Relaxed structures: Pca21 ZrO2(100) on P63mc ZnO(10-10)

2 cells of ZrO2(100) on 3 of ZnO(10-10), with [001] along [0001]; the film is strained by +2.3% and −4.3% in the plane and +1.5% along its normal. The learned potential PET-MAD placed the film on the substrate, for up to three pairs of terminations. DFT then relaxed up to 6 Å on each side of the interface, with the rest of the substrate held and the rest of the film rigid, and the same atoms of each slab alone.

The interface (104 O, 48 Zn and 28 Zr atoms), relaxed in r2SCAN+rVV10:
180
Lattice="0 5.2019 0 -9.6961 0 0 0 0 53.76" pbc="T T F"
O -8.083 3.217 6.743
O -4.851 3.217 6.743
O -1.619 3.217 6.743
Zn -8.087 5.027 7.067
Zn -4.855 5.027 7.067
Zn -1.623 5.027 7.067
Zn -6.467 2.608 7.545
Zn -3.235 2.608 7.545
Zn -0.003 2.608 7.545
O -6.471 0.644 7.672
O -3.239 0.644 7.672
O -0.007 0.644 7.672
O -6.465 3.235 9.502
O -3.233 3.235 9.502
O -0.001 3.235 9.502
Zn -6.465 5.194 9.574
Zn -3.233 5.194 9.574
Zn -0.001 5.194 9.574
Zn -8.081 2.624 10.419
Zn -4.849 2.624 10.419
Zn -1.617 2.624 10.419
O -8.081 0.644 10.451
O -4.849 0.644 10.451
O -1.617 0.644 10.451
Zn -8.08 0.002 12.305
Zn -4.848 0.002 12.305
Zn -1.616 0.002 12.305
O -8.08 3.228 12.305
O -4.848 3.228 12.305
O -1.616 3.228 12.305
O -6.464 0.627 13.238
O -3.232 0.627 13.238
O 0 0.627 13.238
Zn -6.464 2.603 13.238
Zn -3.232 2.603 13.238
Zn 0 2.603 13.238
Zn -6.464 0.002 15.104
Zn -3.232 0.002 15.104
Zn 0 0.002 15.104
O -6.464 3.228 15.104
O -3.232 3.228 15.104
O 0 3.228 15.104
O -8.08 0.627 16.037
O -4.848 0.627 16.037
O -1.616 0.627 16.037
Zn -8.08 2.603 16.037
Zn -4.848 2.603 16.037
Zn -1.616 2.603 16.037
Zn -8.08 0.002 17.903
Zn -4.848 0.002 17.903
Zn -1.616 0.002 17.903
O -8.08 3.228 17.903
O -4.848 3.228 17.903
O -1.616 3.228 17.903
O -6.464 0.627 18.836
O -3.232 0.627 18.836
O 0 0.627 18.836
Zn -6.464 2.603 18.836
Zn -3.232 2.603 18.836
Zn 0 2.603 18.836
Zn -6.464 0.002 20.702
Zn -3.232 0.002 20.702
Zn 0 0.002 20.702
O -6.464 3.228 20.702
O -3.232 3.228 20.702
O 0 3.228 20.702
O -8.08 0.627 21.635
O -4.848 0.627 21.635
O -1.616 0.627 21.635
Zn -8.08 2.603 21.635
Zn -4.848 2.603 21.635
Zn -1.616 2.603 21.635
Zn -4.932 0.031 23.494
O -1.561 3.219 23.47
O -8.074 3.253 23.496
O -4.904 3.262 23.48
Zn -1.554 5.184 23.488
Zn -8.071 0.034 23.555
O -3.235 0.635 24.283
Zn -3.238 2.596 24.251
Zn -9.662 2.554 24.42
O -0.004 0.575 24.534
O -6.466 0.704 24.537
Zn -6.489 2.688 24.502
O -3.168 3.229 26.077
Zn -3.277 5.183 26.082
O -0.004 3.122 26.276
O -6.465 3.424 26.342
Zn -6.37 0.217 26.481
Zn -0.035 5.097 26.451
Zn -1.648 2.423 27.006
Zn -4.768 2.813 27.1
O -1.789 0.368 27.295
O -8.134 0.686 27.313
O -4.625 0.876 27.279
Zn -8.044 2.751 27.367
O -4.302 3.909 28.724
O -9.012 3.918 28.798
O -2.082 2.308 28.914
O -6.864 2.08 28.979
Zr -3.152 0.438 29.055
Zr -8.029 0.421 29.471
Zr -0.728 3.186 30.05
Zr -5.499 3.017 30.073
O -1.775 4.936 30.386
O -4.289 1.377 30.541
O -6.574 4.774 30.509
O -9.166 1.588 30.684
O -4.345 4.063 31.522
O -9.15 4.267 31.462
O -6.528 2.17 31.795
O -1.663 2.305 31.779
Zr -5.405 0.448 32.258
Zr -0.614 0.545 32.263
Zr -7.985 3.163 32.757
Zr -3.135 3.154 32.815
O -2.192 4.982 33.243
O -6.998 4.923 33.267
O -4.471 1.747 33.665
O -9.319 1.769 33.662
O -9.311 4.383 34.078
O -4.454 4.384 34.096
O -7.05 2.397 34.541
O -2.202 2.397 34.541
Zr -8.009 0.493 35.061
Zr -3.16 0.493 35.061
Zr -5.386 3.093 35.423
Zr -0.538 3.093 35.423
O -6.348 4.993 35.944
O -1.5 4.993 35.944
O -8.917 1.778 36.48
O -4.069 1.778 36.48
O -8.918 4.379 36.679
O -4.07 4.379 36.679
O -6.347 2.392 37.214
O -1.499 2.392 37.214
Zr -5.386 0.493 37.735
Zr -0.537 0.493 37.735
Zr -8.008 3.095 38.098
Zr -3.159 3.095 38.098
O -7.049 4.997 38.617
O -2.201 4.997 38.617
O -9.327 1.782 39.154
O -4.479 1.782 39.154
O -9.327 4.383 39.353
O -4.479 4.383 39.353
O -7.05 2.397 39.89
O -2.202 2.397 39.89
Zr -8.009 0.493 40.409
Zr -3.16 0.493 40.409
Zr -5.386 3.093 40.771
Zr -0.538 3.093 40.771
O -6.348 4.993 41.292
O -1.5 4.993 41.292
O -8.921 1.786 41.779
O -4.073 1.786 41.779
O -8.93 4.383 42.098
O -4.082 4.383 42.098
O -6.369 2.332 42.538
O -1.521 2.332 42.538
Zr -5.399 0.519 43.103
Zr -0.55 0.519 43.103
Zr -7.975 3.1 43.443
Zr -3.127 3.1 43.443
O -6.934 4.835 44.032
O -2.086 4.835 44.032
O -9.229 1.77 44.388
O -4.381 1.77 44.388
O -9.227 4.367 44.919
O -4.38 4.367 44.919
O -6.9 2.146 45.192
O -2.052 2.146 45.192
Zr -7.945 0.535 45.864
Zr -3.097 0.535 45.864
Zr -5.425 3.072 46.082
Zr -0.577 3.072 46.082
O -6.698 4.494 46.825
O -1.85 4.494 46.825
O -9.153 1.72 47.017
O -4.305 1.72 47.017

The strained slab of Pca21 ZrO2(100) alone (56 O and 28 Zr atoms), relaxed in r2SCAN+rVV10:
84
Lattice="0 5.2019 0 -9.6961 0 0 0 0 32" pbc="T T F"
O -9.096 4.322 6.904
O -4.247 4.322 6.904
O -6.707 1.908 7.104
O -1.859 1.908 7.104
Zr -7.971 0.469 7.828
Zr -3.123 0.469 7.828
Zr -5.451 3.141 8.05
Zr -0.603 3.141 8.05
O -6.497 4.752 8.724
O -1.649 4.752 8.724
O -9.024 1.759 8.989
O -4.176 1.759 8.989
O -9.014 4.375 9.528
O -4.166 4.375 9.529
O -6.463 2.25 9.893
O -1.615 2.249 9.893
Zr -5.424 0.502 10.47
Zr -0.576 0.502 10.47
Zr -8 3.127 10.818
Zr -3.152 3.127 10.818
O -7.034 4.948 11.377
O -2.185 4.948 11.377
O -9.319 1.786 11.818
O -4.471 1.786 11.818
O -9.332 4.395 12.138
O -4.484 4.395 12.138
O -7.054 2.402 12.627
O -2.206 2.402 12.627
Zr -8.012 0.499 13.147
Zr -3.164 0.499 13.147
Zr -5.39 3.099 13.508
Zr -0.542 3.099 13.508
O -6.352 4.999 14.03
O -1.504 4.999 14.03
O -8.921 1.784 14.565
O -4.073 1.784 14.565
O -8.922 4.385 14.764
O -4.074 4.385 14.764
O -6.351 2.397 15.3
O -1.503 2.397 15.3
Zr -5.389 0.498 15.821
Zr -0.541 0.498 15.821
Zr -8.011 3.1 16.183
Zr -3.163 3.1 16.183
O -7.053 5.003 16.703
O -2.205 5.003 16.703
O -9.331 1.788 17.239
O -4.483 1.788 17.239
O -9.331 4.388 17.439
O -4.482 4.388 17.439
O -7.054 2.402 17.976
O -2.206 2.402 17.976
Zr -8.012 0.499 18.495
Zr -3.164 0.499 18.495
Zr -5.39 3.099 18.857
Zr -0.542 3.099 18.857
O -6.352 4.999 19.378
O -1.504 4.999 19.378
O -8.925 1.792 19.864
O -4.077 1.792 19.864
O -8.934 4.389 20.184
O -4.086 4.389 20.184
O -6.373 2.337 20.624
O -1.525 2.337 20.624
Zr -5.402 0.524 21.188
Zr -0.554 0.524 21.188
Zr -7.979 3.105 21.528
Zr -3.131 3.105 21.528
O -6.938 4.841 22.118
O -2.09 4.841 22.118
O -9.233 1.775 22.474
O -4.385 1.775 22.474
O -9.231 4.372 23.004
O -4.383 4.372 23.004
O -6.904 2.152 23.278
O -2.055 2.152 23.278
Zr -7.949 0.54 23.95
Zr -3.1 0.54 23.95
Zr -5.429 3.077 24.168
Zr -0.581 3.077 24.168
O -6.702 4.499 24.911
O -1.854 4.499 24.911
O -9.156 1.726 25.102
O -4.309 1.726 25.102
